Relaxed structures from a DFT study of an adlayer of MoCp on Mo(110)

They can include metastable forms and reference structures, such as a clean host or a free molecule. Learned potentials proposed many of the starting structures, and made any amorphous part.

A slab (C5H5Mo101), relaxed in rev-vdW-DF2 with the first 50 atoms held:
111
Lattice="13.6343 0 0 -4.5448 12.8545 0 0 0 25" pbc="T T F"
Mo 0 0 6
Mo 2.727 0 6
Mo 5.454 0 6
Mo 8.181 0 6
Mo 10.907 0 6
Mo -0.909 2.571 6
Mo 1.818 2.571 6
Mo 4.545 2.571 6
Mo 7.272 2.571 6
Mo 9.998 2.571 6
Mo -1.818 5.142 6
Mo 0.909 5.142 6
Mo 3.636 5.142 6
Mo 6.363 5.142 6
Mo 9.089 5.142 6
Mo -2.727 7.713 6
Mo 0 7.713 6
Mo 2.727 7.713 6
Mo 5.454 7.713 6
Mo 8.181 7.713 6
Mo -3.636 10.284 6
Mo -0.909 10.284 6
Mo 1.818 10.284 6
Mo 4.545 10.284 6
Mo 7.272 10.284 6
Mo 0.909 1.286 8.226
Mo 3.636 1.286 8.226
Mo 6.363 1.286 8.226
Mo 9.089 1.286 8.226
Mo 11.816 1.286 8.226
Mo 0 3.856 8.226
Mo 2.727 3.856 8.226
Mo 5.454 3.856 8.226
Mo 8.181 3.856 8.226
Mo 10.907 3.856 8.226
Mo -0.909 6.427 8.226
Mo 1.818 6.427 8.226
Mo 4.545 6.427 8.226
Mo 7.272 6.427 8.226
Mo 9.999 6.427 8.226
Mo -1.818 8.998 8.226
Mo 0.909 8.998 8.226
Mo 3.636 8.998 8.226
Mo 6.363 8.998 8.226
Mo 9.089 8.998 8.226
Mo -2.727 11.569 8.226
Mo 0 11.569 8.226
Mo 2.727 11.569 8.226
Mo 5.454 11.569 8.226
Mo 8.181 11.569 8.226
Mo 2.716 0.003 10.447
Mo 8.171 0.007 10.442
Mo 10.019 2.579 10.422
Mo 6.356 5.151 10.447
Mo 1.816 10.262 10.422
Mo 10.911 0.003 10.459
Mo 13.63 0 10.457
Mo -0.901 2.569 10.458
Mo 1.822 2.565 10.454
Mo 4.554 2.564 10.462
Mo 7.275 2.574 10.462
Mo -1.812 5.146 10.459
Mo 0.91 5.141 10.456
Mo 3.643 5.141 10.454
Mo 9.086 5.14 10.466
Mo -0.002 7.707 10.459
Mo 2.731 7.707 10.458
Mo 5.453 7.717 10.457
Mo 8.177 7.713 10.461
Mo 10.905 7.714 10.462
Mo -3.637 10.288 10.461
Mo -0.909 10.288 10.466
Mo 4.543 10.28 10.459
Mo 7.266 10.288 10.46
Mo 0.907 12.851 10.462
Mo 0.915 1.287 12.601
Mo 3.617 1.302 12.629
Mo 9.116 1.307 12.615
Mo 11.836 1.267 12.607
Mo 10.921 3.849 12.571
Mo 0.004 3.858 12.598
Mo 2.711 3.867 12.582
Mo 5.431 3.869 12.628
Mo 8.211 3.88 12.557
Mo -0.914 6.431 12.604
Mo 1.818 6.423 12.598
Mo 4.546 6.422 12.601
Mo 7.274 6.447 12.588
Mo 10.008 6.444 12.601
Mo -1.83 8.984 12.601
Mo 0.92 8.988 12.571
Mo 3.66 8.986 12.607
Mo 6.359 9.014 12.604
Mo 9.091 8.998 12.601
Mo -0.012 11.533 12.557
Mo 2.716 11.537 12.614
Mo -2.744 11.561 12.588
Mo 8.165 11.567 12.604
Mo 5.444 11.576 12.673
Mo 6.328 1.311 12.824
Mo 8.015 0.118 14.47
C 4.998 1.355 14.7
H 3.873 1.468 14.741
C 5.844 2.555 14.701
H 5.361 3.577 14.739
C 5.652 0.381 15.566
C 6.979 2.27 15.569
H 7.741 2.997 15.846
H 0.678 12.274 15.843
C 6.781 0.997 16.178
H 7.337 0.605 17.034

A slab (C5H5Mo101), relaxed in rev-vdW-DF2 with the first 50 atoms held:
111
Lattice="13.6343 0 0 -4.5448 12.8545 0 0 0 25" pbc="T T F"
Mo 0 0 6
Mo 2.727 0 6
Mo 5.454 0 6
Mo 8.181 0 6
Mo 10.907 0 6
Mo -0.909 2.571 6
Mo 1.818 2.571 6
Mo 4.545 2.571 6
Mo 7.272 2.571 6
Mo 9.998 2.571 6
Mo -1.818 5.142 6
Mo 0.909 5.142 6
Mo 3.636 5.142 6
Mo 6.363 5.142 6
Mo 9.089 5.142 6
Mo -2.727 7.713 6
Mo 0 7.713 6
Mo 2.727 7.713 6
Mo 5.454 7.713 6
Mo 8.181 7.713 6
Mo -3.636 10.284 6
Mo -0.909 10.284 6
Mo 1.818 10.284 6
Mo 4.545 10.284 6
Mo 7.272 10.284 6
Mo 0.909 1.286 8.226
Mo 3.636 1.286 8.226
Mo 6.363 1.286 8.226
Mo 9.089 1.286 8.226
Mo 11.816 1.286 8.226
Mo 0 3.856 8.226
Mo 2.727 3.856 8.226
Mo 5.454 3.856 8.226
Mo 8.181 3.856 8.226
Mo 10.907 3.856 8.226
Mo -0.909 6.427 8.226
Mo 1.818 6.427 8.226
Mo 4.545 6.427 8.226
Mo 7.272 6.427 8.226
Mo 9.999 6.427 8.226
Mo -1.818 8.998 8.226
Mo 0.909 8.998 8.226
Mo 3.636 8.998 8.226
Mo 6.363 8.998 8.226
Mo 9.089 8.998 8.226
Mo -2.727 11.569 8.226
Mo 0 11.569 8.226
Mo 2.727 11.569 8.226
Mo 5.454 11.569 8.226
Mo 8.181 11.569 8.226
Mo 5.464 0.014 10.44
Mo 10.897 7.699 10.438
Mo -0.91 10.28 10.442
Mo 2.725 0.007 10.457
Mo 10.911 -0.001 10.457
Mo -0.905 2.568 10.458
Mo 1.817 2.572 10.456
Mo 4.538 2.575 10.46
Mo 7.276 2.577 10.459
Mo 10 2.57 10.458
Mo -1.813 5.137 10.46
Mo 0.911 5.141 10.456
Mo 3.634 5.145 10.457
Mo 6.361 5.143 10.458
Mo 9.087 5.138 10.46
Mo 0 7.705 10.452
Mo 2.72 7.718 10.46
Mo 5.45 7.715 10.457
Mo 8.174 7.715 10.46
Mo 1.825 10.284 10.458
Mo 4.546 10.283 10.457
Mo 7.27 10.285 10.456
Mo 9.99 10.282 10.452
Mo 3.642 12.85 10.461
Mo -4.537 12.85 10.46
Mo 0.906 1.281 12.605
Mo 3.603 1.316 12.613
Mo 6.362 1.286 12.571
Mo 9.095 1.292 12.594
Mo 11.82 1.282 12.593
Mo -0.001 3.848 12.595
Mo 2.73 3.865 12.597
Mo 5.458 3.864 12.595
Mo 8.182 3.858 12.602
Mo 10.902 3.852 12.595
Mo -0.887 6.407 12.595
Mo 1.815 6.431 12.601
Mo 4.541 6.429 12.593
Mo 7.269 6.421 12.595
Mo 10.003 6.434 12.572
Mo -1.839 8.971 12.599
Mo 3.635 8.993 12.605
Mo 6.356 8.994 12.595
Mo 9.063 9.012 12.596
Mo 2.766 11.548 12.613
Mo 0.049 11.64 12.574
Mo 5.462 11.575 12.597
Mo 8.187 11.568 12.601
Mo 0.898 9.005 12.697
Mo -2.716 11.56 12.688
Mo -0.845 10.325 14.449
H -1.693 7.828 16.08
C -1.371 8.85 16.263
H -3.311 9.976 16.337
H 0.866 8.666 16.372
C -0.021 9.293 16.408
C -2.226 9.981 16.41
C -0.051 10.701 16.65
C -1.412 11.121 16.647
H 0.814 11.343 16.795
H -1.766 12.141 16.777

A slab (C5H5Mo101), relaxed in rev-vdW-DF2 with the first 50 atoms held:
111
Lattice="13.6343 0 0 -4.5448 12.8545 0 0 0 25" pbc="T T F"
Mo 0 0 6
Mo 2.727 0 6
Mo 5.454 0 6
Mo 8.181 0 6
Mo 10.907 0 6
Mo -0.909 2.571 6
Mo 1.818 2.571 6
Mo 4.545 2.571 6
Mo 7.272 2.571 6
Mo 9.998 2.571 6
Mo -1.818 5.142 6
Mo 0.909 5.142 6
Mo 3.636 5.142 6
Mo 6.363 5.142 6
Mo 9.089 5.142 6
Mo -2.727 7.713 6
Mo 0 7.713 6
Mo 2.727 7.713 6
Mo 5.454 7.713 6
Mo 8.181 7.713 6
Mo -3.636 10.284 6
Mo -0.909 10.284 6
Mo 1.818 10.284 6
Mo 4.545 10.284 6
Mo 7.272 10.284 6
Mo 0.909 1.286 8.226
Mo 3.636 1.286 8.226
Mo 6.363 1.286 8.226
Mo 9.089 1.286 8.226
Mo 11.816 1.286 8.226
Mo 0 3.856 8.226
Mo 2.727 3.856 8.226
Mo 5.454 3.856 8.226
Mo 8.181 3.856 8.226
Mo 10.907 3.856 8.226
Mo -0.909 6.427 8.226
Mo 1.818 6.427 8.226
Mo 4.545 6.427 8.226
Mo 7.272 6.427 8.226
Mo 9.999 6.427 8.226
Mo -1.818 8.998 8.226
Mo 0.909 8.998 8.226
Mo 3.636 8.998 8.226
Mo 6.363 8.998 8.226
Mo 9.089 8.998 8.226
Mo -2.727 11.569 8.226
Mo 0 11.569 8.226
Mo 2.727 11.569 8.226
Mo 5.454 11.569 8.226
Mo 8.181 11.569 8.226
Mo 10.91 0.003 10.442
Mo -0.899 2.586 10.438
Mo 4.535 10.27 10.44
Mo 0.008 0.002 10.452
Mo 5.453 0.001 10.457
Mo 8.174 -0.001 10.457
Mo 1.824 2.568 10.46
Mo 4.549 2.569 10.458
Mo 7.278 2.565 10.46
Mo 9.998 2.579 10.452
Mo 0.912 5.146 10.46
Mo 3.637 5.141 10.458
Mo 6.365 5.139 10.457
Mo 9.088 5.143 10.456
Mo 11.812 5.147 10.46
Mo -0.001 7.714 10.458
Mo 2.723 7.706 10.459
Mo 5.46 7.709 10.461
Mo 8.181 7.712 10.457
Mo 10.904 7.716 10.458
Mo -0.912 10.285 10.457
Mo 1.812 10.288 10.46
Mo 7.274 10.277 10.458
Mo 9.991 10.288 10.46
Mo -1.816 12.853 10.456
Mo 0.936 1.271 12.595
Mo 3.644 1.289 12.595
Mo 6.365 1.29 12.605
Mo 11.836 1.315 12.598
Mo -0.004 3.85 12.572
Mo 2.73 3.863 12.595
Mo 5.458 3.854 12.593
Mo 8.184 3.851 12.601
Mo 10.886 3.877 12.595
Mo -0.904 6.432 12.595
Mo 1.817 6.426 12.602
Mo 4.541 6.42 12.594
Mo 7.269 6.418 12.597
Mo 10 6.436 12.595
Mo -1.821 9.002 12.593
Mo 0.903 8.992 12.595
Mo 3.636 8.999 12.571
Mo 6.396 8.969 12.614
Mo 9.094 9.001 12.605
Mo 5.404 11.499 12.575
Mo -2.732 11.57 12.601
Mo -0.008 11.563 12.597
Mo 2.688 11.59 12.614
Mo 9.101 1.278 12.69
Mo 8.169 11.577 12.696
Mo 6.337 12.788 14.452
H 13.046 1.479 16.068
C 12.146 0.899 16.256
H 10.54 2.466 16.265
C 10.825 1.422 16.37
H 8.379 11.654 16.429
C 7.536 12.34 16.437
C 9.942 0.338 16.622
H 8.863 0.408 16.739
C 6.168 11.994 16.668
H 5.782 10.993 16.839

A slab (C5H5Mo101), relaxed in rev-vdW-DF2 with the first 50 atoms held:
111
Lattice="13.6343 0 0 -4.5448 12.8545 0 0 0 25" pbc="T T F"
Mo 0 0 6
Mo 2.727 0 6
Mo 5.454 0 6
Mo 8.181 0 6
Mo 10.907 0 6
Mo -0.909 2.571 6
Mo 1.818 2.571 6
Mo 4.545 2.571 6
Mo 7.272 2.571 6
Mo 9.998 2.571 6
Mo -1.818 5.142 6
Mo 0.909 5.142 6
Mo 3.636 5.142 6
Mo 6.363 5.142 6
Mo 9.089 5.142 6
Mo -2.727 7.713 6
Mo 0 7.713 6
Mo 2.727 7.713 6
Mo 5.454 7.713 6
Mo 8.181 7.713 6
Mo -3.636 10.284 6
Mo -0.909 10.284 6
Mo 1.818 10.284 6
Mo 4.545 10.284 6
Mo 7.272 10.284 6
Mo 0.909 1.286 8.226
Mo 3.636 1.286 8.226
Mo 6.363 1.286 8.226
Mo 9.089 1.286 8.226
Mo 11.816 1.286 8.226
Mo 0 3.856 8.226
Mo 2.727 3.856 8.226
Mo 5.454 3.856 8.226
Mo 8.181 3.856 8.226
Mo 10.907 3.856 8.226
Mo -0.909 6.427 8.226
Mo 1.818 6.427 8.226
Mo 4.545 6.427 8.226
Mo 7.272 6.427 8.226
Mo 9.999 6.427 8.226
Mo -1.818 8.998 8.226
Mo 0.909 8.998 8.226
Mo 3.636 8.998 8.226
Mo 6.363 8.998 8.226
Mo 9.089 8.998 8.226
Mo -2.727 11.569 8.226
Mo 0 11.569 8.226
Mo 2.727 11.569 8.226
Mo 5.454 11.569 8.226
Mo 8.181 11.569 8.226
Mo 4.535 2.557 10.438
Mo 6.36 5.139 10.442
Mo 8.19 7.726 10.441
Mo -0.002 0.001 10.458
Mo 8.182 -0.001 10.456
Mo 10.905 0.003 10.457
Mo 1.812 2.574 10.46
Mo 7.272 2.563 10.452
Mo 9.992 2.576 10.46
Mo 12.721 2.573 10.458
Mo -1.817 5.141 10.456
Mo 0.907 5.143 10.455
Mo 3.628 5.139 10.452
Mo 9.097 5.142 10.457
Mo -2.721 7.708 10.461
Mo 0.003 7.712 10.457
Mo 2.734 7.708 10.46
Mo 5.451 7.719 10.458
Mo -3.632 10.29 10.459
Mo -0.908 10.283 10.458
Mo 1.821 10.281 10.457
Mo 4.544 10.284 10.457
Mo 7.265 10.288 10.461
Mo 0.913 12.85 10.46
Mo -1.821 12.851 10.46
Mo 0.906 1.279 12.595
Mo 3.64 1.292 12.572
Mo 6.384 1.265 12.596
Mo 9.086 1.291 12.601
Mo 11.812 1.288 12.593
Mo 5.435 3.828 12.6
Mo -0.008 3.852 12.595
Mo 2.7 3.87 12.595
Mo 10.904 3.852 12.605
Mo -0.901 6.433 12.597
Mo 1.822 6.426 12.601
Mo 10.038 6.407 12.613
Mo 7.323 6.498 12.572
Mo -1.812 9.005 12.595
Mo 0.912 8.995 12.593
Mo 3.631 8.996 12.605
Mo 6.329 9.028 12.614
Mo 9.09 8.998 12.571
Mo -2.726 11.571 12.601
Mo -0.005 11.565 12.595
Mo 2.725 11.561 12.595
Mo 5.456 11.578 12.598
Mo 8.184 11.577 12.595
Mo 8.168 3.864 12.689
Mo 4.553 6.419 12.697
Mo 6.381 5.217 14.449
H 4.446 3.422 16.061
C 5.239 4.14 16.249
H 4.136 6.096 16.346
H 7.073 2.849 16.352
C 6.624 3.836 16.415
C 5.075 5.552 16.393
C 7.313 5.054 16.666
C 6.362 6.113 16.655
H 8.386 5.161 16.808
H 6.581 7.168 16.8

A slab (C5H5Mo101), relaxed in rev-vdW-DF2 with the first 50 atoms held:
111
Lattice="13.6343 0 0 -4.5448 12.8545 0 0 0 25" pbc="T T F"
Mo 0 0 6
Mo 2.727 0 6
Mo 5.454 0 6
Mo 8.181 0 6
Mo 10.907 0 6
Mo -0.909 2.571 6
Mo 1.818 2.571 6
Mo 4.545 2.571 6
Mo 7.272 2.571 6
Mo 9.998 2.571 6
Mo -1.818 5.142 6
Mo 0.909 5.142 6
Mo 3.636 5.142 6
Mo 6.363 5.142 6
Mo 9.089 5.142 6
Mo -2.727 7.713 6
Mo 0 7.713 6
Mo 2.727 7.713 6
Mo 5.454 7.713 6
Mo 8.181 7.713 6
Mo -3.636 10.284 6
Mo -0.909 10.284 6
Mo 1.818 10.284 6
Mo 4.545 10.284 6
Mo 7.272 10.284 6
Mo 0.909 1.286 8.226
Mo 3.636 1.286 8.226
Mo 6.363 1.286 8.226
Mo 9.089 1.286 8.226
Mo 11.816 1.286 8.226
Mo 0 3.856 8.226
Mo 2.727 3.856 8.226
Mo 5.454 3.856 8.226
Mo 8.181 3.856 8.226
Mo 10.907 3.856 8.226
Mo -0.909 6.427 8.226
Mo 1.818 6.427 8.226
Mo 4.545 6.427 8.226
Mo 7.272 6.427 8.226
Mo 9.999 6.427 8.226
Mo -1.818 8.998 8.226
Mo 0.909 8.998 8.226
Mo 3.636 8.998 8.226
Mo 6.363 8.998 8.226
Mo 9.089 8.998 8.226
Mo -2.727 11.569 8.226
Mo 0 11.569 8.226
Mo 2.727 11.569 8.226
Mo 5.454 11.569 8.226
Mo 8.181 11.569 8.226
Mo 5.463 0.014 10.438
Mo 10.898 7.699 10.441
Mo -0.906 10.286 10.442
Mo 2.726 0.008 10.452
Mo -0.907 2.568 10.457
Mo 1.816 2.572 10.456
Mo 4.54 2.576 10.46
Mo 7.275 2.575 10.46
Mo 10 2.57 10.458
Mo -1.811 5.138 10.461
Mo 0.91 5.141 10.457
Mo 3.633 5.145 10.457
Mo 6.361 5.143 10.458
Mo 9.085 5.136 10.459
Mo 0.002 7.706 10.458
Mo 2.72 7.717 10.46
Mo 5.451 7.714 10.457
Mo 8.175 7.717 10.46
Mo 1.826 10.286 10.452
Mo 4.547 10.282 10.456
Mo 7.271 10.284 10.456
Mo 9.991 10.284 10.457
Mo -4.538 12.849 10.46
Mo 3.642 12.852 10.46
Mo 6.367 12.852 10.458
Mo 0.912 1.281 12.601
Mo 3.614 1.306 12.596
Mo 6.358 1.279 12.572
Mo 9.092 1.292 12.595
Mo 11.821 1.283 12.593
Mo -0.003 3.847 12.597
Mo 10.904 3.849 12.595
Mo 2.728 3.865 12.595
Mo 5.459 3.861 12.595
Mo 8.179 3.855 12.602
Mo -0.876 6.398 12.613
Mo 1.823 6.43 12.605
Mo 4.541 6.431 12.593
Mo 7.266 6.421 12.595
Mo 9.998 6.427 12.571
Mo -1.869 8.928 12.573
Mo 3.632 9 12.601
Mo 6.355 8.993 12.597
Mo 9.05 9.019 12.613
Mo 0.019 11.598 12.601
Mo 2.754 11.555 12.595
Mo 5.462 11.573 12.595
Mo 8.184 11.574 12.605
Mo 0.901 9.007 12.697
Mo -2.714 11.562 12.689
Mo -0.928 10.21 14.45
H 0.901 12.088 16.075
H 1.368 9.434 16.336
C 0.152 11.323 16.258
C 0.399 9.921 16.392
C -1.248 11.542 16.427
H -1.755 12.502 16.376
C -0.851 9.283 16.651
C -1.863 10.283 16.671
H -1.007 8.216 16.784
H -2.927 10.11 16.813

A slab (C10H10Mo102), relaxed in rev-vdW-DF2 with the first 50 atoms held:
122
Lattice="13.6343 0 0 -4.5448 12.8545 0 0 0 25" pbc="T T F"
Mo 0 0 6
Mo 2.727 0 6
Mo 5.454 0 6
Mo 8.181 0 6
Mo 10.907 0 6
Mo -0.909 2.571 6
Mo 1.818 2.571 6
Mo 4.545 2.571 6
Mo 7.272 2.571 6
Mo 9.998 2.571 6
Mo -1.818 5.142 6
Mo 0.909 5.142 6
Mo 3.636 5.142 6
Mo 6.363 5.142 6
Mo 9.089 5.142 6
Mo -2.727 7.713 6
Mo 0 7.713 6
Mo 2.727 7.713 6
Mo 5.454 7.713 6
Mo 8.181 7.713 6
Mo -3.636 10.284 6
Mo -0.909 10.284 6
Mo 1.818 10.284 6
Mo 4.545 10.284 6
Mo 7.272 10.284 6
Mo 0.909 1.286 8.226
Mo 3.636 1.286 8.226
Mo 6.363 1.286 8.226
Mo 9.089 1.286 8.226
Mo 11.816 1.286 8.226
Mo 0 3.856 8.226
Mo 2.727 3.856 8.226
Mo 5.454 3.856 8.226
Mo 8.181 3.856 8.226
Mo 10.907 3.856 8.226
Mo -0.909 6.427 8.226
Mo 1.818 6.427 8.226
Mo 4.545 6.427 8.226
Mo 7.272 6.427 8.226
Mo 9.999 6.427 8.226
Mo -1.818 8.998 8.226
Mo 0.909 8.998 8.226
Mo 3.636 8.998 8.226
Mo 6.363 8.998 8.226
Mo 9.089 8.998 8.226
Mo -2.727 11.569 8.226
Mo 0 11.569 8.226
Mo 2.727 11.569 8.226
Mo 5.454 11.569 8.226
Mo 8.181 11.569 8.226
Mo 5.458 0.007 10.44
Mo 4.546 2.564 10.445
Mo 12.719 2.567 10.446
Mo 11.815 5.106 10.434
Mo 2.726 7.718 10.45
Mo 10.907 7.693 10.447
Mo 1.826 10.309 10.439
Mo 0.005 0.004 10.452
Mo 2.732 0.007 10.452
Mo 8.19 0.003 10.465
Mo 10.911 0 10.462
Mo 1.804 2.586 10.472
Mo 7.275 2.572 10.459
Mo 9.992 2.567 10.462
Mo 0.906 5.145 10.479
Mo 3.622 5.147 10.463
Mo 6.363 5.14 10.454
Mo 9.076 5.144 10.457
Mo 0.02 7.704 10.454
Mo 5.45 7.708 10.454
Mo 8.177 7.718 10.456
Mo -0.911 10.286 10.451
Mo 4.546 10.279 10.458
Mo 7.269 10.285 10.455
Mo 9.99 10.292 10.453
Mo 0.925 1.254 12.571
Mo 3.631 1.292 12.596
Mo 6.346 1.271 12.583
Mo 9.094 1.289 12.599
Mo 11.82 1.286 12.585
Mo 2.795 3.834 12.605
Mo 8.166 3.845 12.607
Mo 5.466 3.861 12.595
Mo 10.909 3.866 12.57
Mo 4.553 6.432 12.581
Mo 7.262 6.418 12.6
Mo 9.961 6.433 12.589
Mo -1.905 8.973 12.633
Mo 0.966 9.014 12.629
Mo 3.653 8.986 12.597
Mo 6.362 9 12.597
Mo 9.037 9.021 12.611
Mo 0.004 11.553 12.645
Mo 2.746 11.563 12.583
Mo 5.463 11.578 12.608
Mo 8.181 11.573 12.594
Mo -0.018 3.884 12.726
Mo -0.964 6.453 12.65
Mo -2.735 11.556 12.671
Mo 1.821 6.424 12.788
C 1.694 4.668 14.501
Mo -0.017 7.686 14.53
Mo -0.944 10.156 14.587
H 2.628 4.05 14.693
C 0.425 4.046 14.958
H 0.326 2.966 15.126
C 1.738 6.041 15.129
H 2.698 6.451 15.453
C -0.232 4.969 15.815
C 0.563 6.12 16.013
H -2.013 12.643 16.069
H 0.66 12.26 16.211
H -1.161 4.757 16.344
C -1.514 11.709 16.317
C -0.104 11.508 16.384
H -3.228 10.294 16.621
C -2.156 10.472 16.608
C 0.128 10.142 16.73
H 0.509 6.739 16.916
C -1.143 9.5 16.871
H 1.104 9.688 16.893
H -1.323 8.475 17.19

A slab (C10H10Mo102), relaxed in rev-vdW-DF2 with the first 50 atoms held:
122
Lattice="13.6343 0 0 -4.5448 12.8545 0 0 0 25" pbc="T T F"
Mo 0 0 6
Mo 2.727 0 6
Mo 5.454 0 6
Mo 8.181 0 6
Mo 10.907 0 6
Mo -0.909 2.571 6
Mo 1.818 2.571 6
Mo 4.545 2.571 6
Mo 7.272 2.571 6
Mo 9.998 2.571 6
Mo -1.818 5.142 6
Mo 0.909 5.142 6
Mo 3.636 5.142 6
Mo 6.363 5.142 6
Mo 9.089 5.142 6
Mo -2.727 7.713 6
Mo 0 7.713 6
Mo 2.727 7.713 6
Mo 5.454 7.713 6
Mo 8.181 7.713 6
Mo -3.636 10.284 6
Mo -0.909 10.284 6
Mo 1.818 10.284 6
Mo 4.545 10.284 6
Mo 7.272 10.284 6
Mo 0.909 1.286 8.226
Mo 3.636 1.286 8.226
Mo 6.363 1.286 8.226
Mo 9.089 1.286 8.226
Mo 11.816 1.286 8.226
Mo 0 3.856 8.226
Mo 2.727 3.856 8.226
Mo 5.454 3.856 8.226
Mo 8.181 3.856 8.226
Mo 10.907 3.856 8.226
Mo -0.909 6.427 8.226
Mo 1.818 6.427 8.226
Mo 4.545 6.427 8.226
Mo 7.272 6.427 8.226
Mo 9.999 6.427 8.226
Mo -1.818 8.998 8.226
Mo 0.909 8.998 8.226
Mo 3.636 8.998 8.226
Mo 6.363 8.998 8.226
Mo 9.089 8.998 8.226
Mo -2.727 11.569 8.226
Mo 0 11.569 8.226
Mo 2.727 11.569 8.226
Mo 5.454 11.569 8.226
Mo 8.181 11.569 8.226
Mo 5.458 0.007 10.44
Mo 4.546 2.564 10.445
Mo 12.719 2.567 10.446
Mo 11.815 5.106 10.434
Mo 2.725 7.718 10.45
Mo 10.907 7.693 10.447
Mo 1.826 10.309 10.439
Mo 0.005 0.004 10.452
Mo 2.732 0.006 10.452
Mo 8.19 0.003 10.465
Mo 10.91 0 10.461
Mo 1.804 2.586 10.472
Mo 7.275 2.572 10.459
Mo 9.992 2.567 10.462
Mo 0.906 5.145 10.479
Mo 3.622 5.147 10.463
Mo 6.362 5.14 10.455
Mo 9.076 5.144 10.457
Mo 0.02 7.704 10.454
Mo 5.449 7.708 10.454
Mo 8.177 7.718 10.456
Mo -0.911 10.286 10.451
Mo 4.546 10.279 10.458
Mo 7.268 10.285 10.455
Mo 9.99 10.292 10.453
Mo 0.924 1.253 12.571
Mo 3.63 1.292 12.597
Mo 6.345 1.27 12.583
Mo 9.094 1.289 12.599
Mo 11.819 1.285 12.585
Mo 2.795 3.834 12.607
Mo 8.166 3.845 12.607
Mo 5.465 3.861 12.595
Mo 10.908 3.866 12.57
Mo 4.553 6.431 12.582
Mo 7.262 6.418 12.6
Mo 9.961 6.433 12.589
Mo -0.965 6.453 12.648
Mo -1.905 8.975 12.633
Mo 0.967 9.014 12.628
Mo 3.653 8.985 12.598
Mo 6.361 9 12.597
Mo 9.036 9.021 12.61
Mo 0.004 11.553 12.644
Mo 2.746 11.563 12.584
Mo 5.462 11.578 12.608
Mo 8.181 11.572 12.594
Mo -0.019 3.883 12.726
Mo -2.736 11.555 12.671
Mo 1.82 6.423 12.79
C 1.691 4.668 14.504
Mo -0.019 7.685 14.527
Mo -0.936 10.158 14.588
H 2.628 4.054 14.697
C 0.424 4.04 14.957
H 0.33 2.96 15.125
C 1.728 6.041 15.134
H 2.685 6.452 15.464
C -0.241 4.961 15.809
C 0.547 6.115 16.01
H -1.746 12.751 16.069
H -1.173 4.745 16.333
C -1.374 11.761 16.321
H 0.852 12.041 16.285
C -0.004 11.387 16.425
H -3.258 10.567 16.552
C -2.172 10.609 16.572
C 0.047 9.998 16.761
H 0.481 6.735 16.913
C -1.297 9.518 16.857
H 0.955 9.434 16.967
H -1.61 8.516 17.144

A slab (C10H10Mo102), relaxed in rev-vdW-DF2 with the first 50 atoms held:
122
Lattice="13.6343 0 0 -4.5448 12.8545 0 0 0 25" pbc="T T F"
Mo 0 0 6
Mo 2.727 0 6
Mo 5.454 0 6
Mo 8.181 0 6
Mo 10.907 0 6
Mo -0.909 2.571 6
Mo 1.818 2.571 6
Mo 4.545 2.571 6
Mo 7.272 2.571 6
Mo 9.998 2.571 6
Mo -1.818 5.142 6
Mo 0.909 5.142 6
Mo 3.636 5.142 6
Mo 6.363 5.142 6
Mo 9.089 5.142 6
Mo -2.727 7.713 6
Mo 0 7.713 6
Mo 2.727 7.713 6
Mo 5.454 7.713 6
Mo 8.181 7.713 6
Mo -3.636 10.284 6
Mo -0.909 10.284 6
Mo 1.818 10.284 6
Mo 4.545 10.284 6
Mo 7.272 10.284 6
Mo 0.909 1.286 8.226
Mo 3.636 1.286 8.226
Mo 6.363 1.286 8.226
Mo 9.089 1.286 8.226
Mo 11.816 1.286 8.226
Mo 0 3.856 8.226
Mo 2.727 3.856 8.226
Mo 5.454 3.856 8.226
Mo 8.181 3.856 8.226
Mo 10.907 3.856 8.226
Mo -0.909 6.427 8.226
Mo 1.818 6.427 8.226
Mo 4.545 6.427 8.226
Mo 7.272 6.427 8.226
Mo 9.999 6.427 8.226
Mo -1.818 8.998 8.226
Mo 0.909 8.998 8.226
Mo 3.636 8.998 8.226
Mo 6.363 8.998 8.226
Mo 9.089 8.998 8.226
Mo -2.727 11.569 8.226
Mo 0 11.569 8.226
Mo 2.727 11.569 8.226
Mo 5.454 11.569 8.226
Mo 8.181 11.569 8.226
Mo 4.552 2.572 10.445
Mo 7.266 2.564 10.44
Mo 9.977 2.555 10.439
Mo 12.72 2.57 10.45
Mo -2.708 7.72 10.447
Mo 0.034 7.726 10.434
Mo 2.728 7.72 10.446
Mo 0.003 0.005 10.454
Mo 2.729 0.001 10.454
Mo 10.912 0 10.458
Mo 1.809 2.582 10.463
Mo -1.803 5.127 10.454
Mo 0.905 5.143 10.479
Mo 3.617 5.15 10.472
Mo 6.359 5.135 10.452
Mo 9.086 5.143 10.452
Mo 5.451 7.707 10.452
Mo 8.171 7.718 10.453
Mo -0.915 10.295 10.457
Mo 1.819 10.291 10.462
Mo 4.546 10.281 10.462
Mo 7.27 10.286 10.455
Mo 9.993 10.285 10.456
Mo 3.636 12.844 10.465
Mo 0.909 12.851 10.459
Mo 0.908 1.276 12.581
Mo 3.636 1.273 12.595
Mo 6.371 1.307 12.583
Mo 9.102 1.269 12.583
Mo 11.834 1.273 12.597
Mo 2.771 3.8 12.605
Mo 10.912 3.797 12.628
Mo 5.447 3.859 12.596
Mo 8.198 3.859 12.645
Mo 4.58 6.423 12.571
Mo -0.952 6.471 12.65
Mo 9.992 6.517 12.635
Mo -1.836 9.031 12.589
Mo 0.9 8.993 12.57
Mo 3.637 8.995 12.585
Mo 6.36 8.997 12.594
Mo 9.051 9.04 12.611
Mo -2.721 11.581 12.6
Mo 0.006 11.587 12.607
Mo 2.725 11.564 12.599
Mo 5.448 11.558 12.608
Mo 8.179 11.569 12.597
Mo 1.786 6.435 12.726
Mo 7.282 6.44 12.671
Mo 0.006 3.854 12.788
C 1.618 4.561 14.501
Mo -1.796 5.165 14.53
Mo 9.202 5.211 14.59
H 2.512 3.885 14.693
C 1.782 5.965 14.957
C 0.338 4.061 15.13
H 2.767 6.416 15.127
H 0.272 3.02 15.455
C 0.693 6.276 15.814
C -0.127 5.144 16.013
H 6.504 5.3 16.089
H 7.827 2.945 16.206
C 7.556 5.17 16.331
H 0.583 7.224 16.343
C 8.254 3.929 16.383
C 8.48 6.213 16.623
H 8.258 7.277 16.646
C 9.614 4.203 16.722
H 10.388 3.455 16.879
H -0.727 4.989 16.918
C 9.754 5.618 16.874
H 10.647 6.154 17.191
